Relaxed structures: P4/nmm SnO(001) on Cm AlGa3N4(010) [wurtzite (11-20)]

4 cells of SnO(001) on 1 of AlGa3N4(010), with [110] along [001]; the film is strained by +2.0% and −4.3% in the plane and +1.1% along its normal. The learned potential PET-MAD placed the film on the substrate, for up to three pairs of terminations. DFT then relaxed up to 6 Å on each side of the interface, with the rest of the substrate held and the rest of the film rigid, and the same atoms of each slab alone.

The interface (12 Al, 36 Ga, 48 N, 40 O and 40 Sn atoms), relaxed in r2SCAN+rVV10:
176
Lattice="5.4754 0 0 0.0009 10.2742 0 0 0 56" pbc="T T F"
N 0.877 0.645 7.258
N 0.904 5.853 7.3
N 2.712 8.364 7.313
N 2.756 3.216 7.366
Ga 1.083 2.449 7.522
Ga 2.538 5.029 7.507
Al 1.093 7.612 7.541
Ga 2.558 10.172 7.51
Ga 5.45 0.002 8.826
Ga 5.462 5.155 8.827
Ga 3.67 7.72 8.837
N 3.646 0.691 8.866
Al 3.665 2.589 8.858
N 5.436 3.203 8.876
N 3.65 5.781 8.868
N 0.036 8.324 8.891
N 0.9 0.633 10.447
Ga 2.737 0.014 10.483
Ga 0.919 2.582 10.484
N 2.783 3.173 10.465
Ga 2.731 5.136 10.477
N 0.909 5.814 10.452
Al 0.922 7.716 10.483
N 2.714 8.336 10.46
N 3.658 0.689 12.04
Al 3.653 2.587 12.04
N 5.441 3.205 12.04
Ga 0.01 5.158 12.04
N 3.652 5.774 12.04
Ga 3.652 7.718 12.04
N 0.042 8.312 12.04
Ga 0.001 10.273 12.04
Ga 2.747 0.021 13.621
N 0.914 0.637 13.621
Ga 0.914 2.581 13.621
N 2.779 3.175 13.621
Ga 2.738 5.136 13.621
N 0.921 5.827 13.621
Al 0.916 7.724 13.621
N 2.704 8.342 13.621
N 3.658 0.689 15.202
Al 3.653 2.587 15.202
N 5.441 3.205 15.202
Ga 0.01 5.158 15.202
N 3.652 5.774 15.202
Ga 3.652 7.718 15.202
N 0.042 8.312 15.202
Ga 0.001 10.273 15.202
Ga 2.747 0.021 16.782
N 0.914 0.637 16.782
Ga 0.914 2.581 16.782
N 2.779 3.175 16.782
Ga 2.738 5.136 16.782
N 0.921 5.827 16.782
Al 0.916 7.724 16.782
N 2.704 8.342 16.782
N 3.658 0.689 18.363
Al 3.653 2.587 18.363
N 5.441 3.205 18.363
Ga 0.01 5.158 18.363
N 3.652 5.774 18.363
Ga 3.652 7.718 18.363
N 0.042 8.312 18.363
Ga 0.001 10.273 18.363
Ga 2.747 0.021 19.946
N 0.915 0.639 19.94
Ga 0.915 2.581 19.942
N 2.774 3.179 19.935
Ga 2.739 5.138 19.949
N 0.921 5.823 19.943
Al 0.919 7.723 19.94
N 2.707 8.344 19.94
N 3.652 0.681 21.53
Al 3.659 2.583 21.495
N 5.45 3.201 21.524
Ga 0.001 5.151 21.508
N 3.642 5.772 21.539
Ga 3.661 7.716 21.506
N 0.046 8.312 21.515
Ga 5.472 10.271 21.508
Ga 2.734 0.019 23.147
N 0.916 0.646 23.097
Ga 0.933 2.583 23.134
N 2.778 3.187 23.075
N 0.912 5.826 23.104
Al 0.925 7.726 23.118
N 2.703 8.344 23.094
Ga 2.722 5.143 23.154
Al 3.784 2.502 24.483
Ga 5.363 5.072 24.538
Ga 3.756 7.63 24.53
Ga 5.357 10.198 24.535
N 0.035 8.337 24.635
N 3.637 0.702 24.697
N 5.464 3.209 24.686
N 3.606 5.771 24.744
Sn 0.532 1.049 26.946
Sn 3.172 3.62 26.933
Sn 0.53 6.186 26.945
Sn 3.169 8.758 26.953
O 1.838 2.279 28.14
O 4.612 2.267 28.065
O 1.862 4.846 28.126
O 4.562 4.834 28.058
O 1.836 7.415 28.136
O 4.609 7.405 28.064
O 1.864 9.983 28.147
O 4.565 9.973 28.069
Sn 3.252 1.004 29.261
Sn 0.449 3.564 29.254
Sn 3.251 6.13 29.254
Sn 0.448 8.704 29.262
Sn 0.481 1.009 31.752
Sn 3.219 3.578 31.752
Sn 0.481 6.146 31.752
Sn 3.219 8.715 31.752
O 1.848 2.294 32.918
O 4.588 2.294 32.919
O 1.85 4.863 32.919
O 4.586 4.862 32.918
O 1.848 7.431 32.918
O 4.588 7.431 32.919
O 1.851 10 32.919
O 4.586 9.999 32.918
Sn 3.219 1.01 34.085
Sn 0.481 3.579 34.085
Sn 3.219 6.147 34.085
Sn 0.482 8.716 34.085
Sn 0.481 1.009 36.573
Sn 3.219 3.578 36.573
Sn 0.481 6.146 36.573
Sn 3.219 8.715 36.573
O 1.848 2.294 37.739
O 4.588 2.294 37.74
O 1.85 4.863 37.74
O 4.586 4.862 37.739
O 1.848 7.431 37.739
O 4.588 7.431 37.74
O 1.851 10 37.74
O 4.586 9.999 37.739
Sn 3.219 1.01 38.906
Sn 0.481 3.579 38.906
Sn 3.219 6.147 38.906
Sn 0.482 8.716 38.906
Sn 0.481 1.009 41.395
Sn 3.219 3.578 41.395
Sn 0.481 6.146 41.395
Sn 3.219 8.715 41.395
O 1.848 2.294 42.561
O 4.588 2.294 42.562
O 1.85 4.863 42.562
O 4.586 4.862 42.561
O 1.848 7.431 42.561
O 4.588 7.431 42.562
O 1.851 10 42.562
O 4.586 9.999 42.561
Sn 3.219 1.01 43.728
Sn 0.481 3.579 43.728
Sn 3.219 6.147 43.728
Sn 0.482 8.716 43.728
Sn 0.485 1.017 46.312
Sn 3.223 3.586 46.312
Sn 0.486 6.154 46.312
Sn 3.223 8.723 46.312
O 1.853 2.302 47.478
O 4.591 2.302 47.479
O 1.853 4.871 47.479
O 4.59 4.871 47.478
O 1.853 7.439 47.478
O 4.591 7.439 47.479
O 1.854 10.008 47.479
O 4.591 10.008 47.478
Sn 3.224 1.018 48.657
Sn 0.486 3.586 48.657
Sn 3.224 6.155 48.657
Sn 0.487 8.723 48.657

The strained slab of P4/nmm SnO(001) alone (40 O and 40 Sn atoms), relaxed in r2SCAN+rVV10:
80
Lattice="5.4754 0 0 0.0009 10.2742 0 0 0 35.84" pbc="T T F"
Sn 0.485 0.997 7.042
Sn 3.223 3.566 7.042
Sn 0.485 6.134 7.042
Sn 3.223 8.703 7.042
O 1.854 2.281 8.214
O 4.59 2.28 8.214
O 1.853 4.849 8.214
O 4.591 4.85 8.214
O 1.854 7.418 8.214
O 4.591 7.418 8.214
O 1.853 9.986 8.214
O 4.592 9.987 8.214
Sn 3.222 0.996 9.382
Sn 0.484 3.565 9.382
Sn 3.222 6.133 9.382
Sn 0.485 8.702 9.382
Sn 0.481 0.992 11.932
Sn 3.219 3.56 11.932
Sn 0.482 6.129 11.932
Sn 3.22 8.697 11.932
O 1.848 2.276 13.098
O 4.588 2.277 13.099
O 1.851 4.845 13.099
O 4.586 4.845 13.098
O 1.849 7.413 13.098
O 4.589 7.414 13.099
O 1.851 9.982 13.099
O 4.587 9.982 13.098
Sn 3.219 0.993 14.265
Sn 0.481 3.561 14.265
Sn 3.22 6.13 14.265
Sn 0.482 8.698 14.265
Sn 0.481 0.992 16.753
Sn 3.219 3.56 16.753
Sn 0.482 6.129 16.753
Sn 3.22 8.697 16.753
O 1.848 2.276 17.919
O 4.588 2.277 17.92
O 1.851 4.845 17.92
O 4.586 4.845 17.919
O 1.849 7.413 17.919
O 4.589 7.414 17.92
O 1.851 9.982 17.92
O 4.587 9.982 17.919
Sn 3.219 0.993 19.086
Sn 0.481 3.561 19.086
Sn 3.22 6.13 19.086
Sn 0.482 8.698 19.086
Sn 0.481 0.992 21.575
Sn 3.219 3.56 21.575
Sn 0.482 6.129 21.575
Sn 3.22 8.697 21.575
O 1.848 2.276 22.741
O 4.588 2.277 22.742
O 1.851 4.845 22.742
O 4.586 4.845 22.741
O 1.849 7.413 22.741
O 4.589 7.414 22.742
O 1.851 9.982 22.742
O 4.587 9.982 22.741
Sn 3.219 0.993 23.908
Sn 0.481 3.561 23.908
Sn 3.22 6.13 23.908
Sn 0.482 8.698 23.908
Sn 0.485 1 26.492
Sn 3.223 3.569 26.492
Sn 0.486 6.137 26.492
Sn 3.224 8.706 26.492
O 1.853 2.285 27.658
O 4.591 2.285 27.659
O 1.854 4.853 27.659
O 4.591 4.853 27.658
O 1.853 7.422 27.658
O 4.591 7.422 27.659
O 1.854 9.99 27.659
O 4.591 9.99 27.658
Sn 3.224 1 28.837
Sn 0.487 3.569 28.837
Sn 3.225 6.137 28.837
Sn 0.487 8.706 28.837
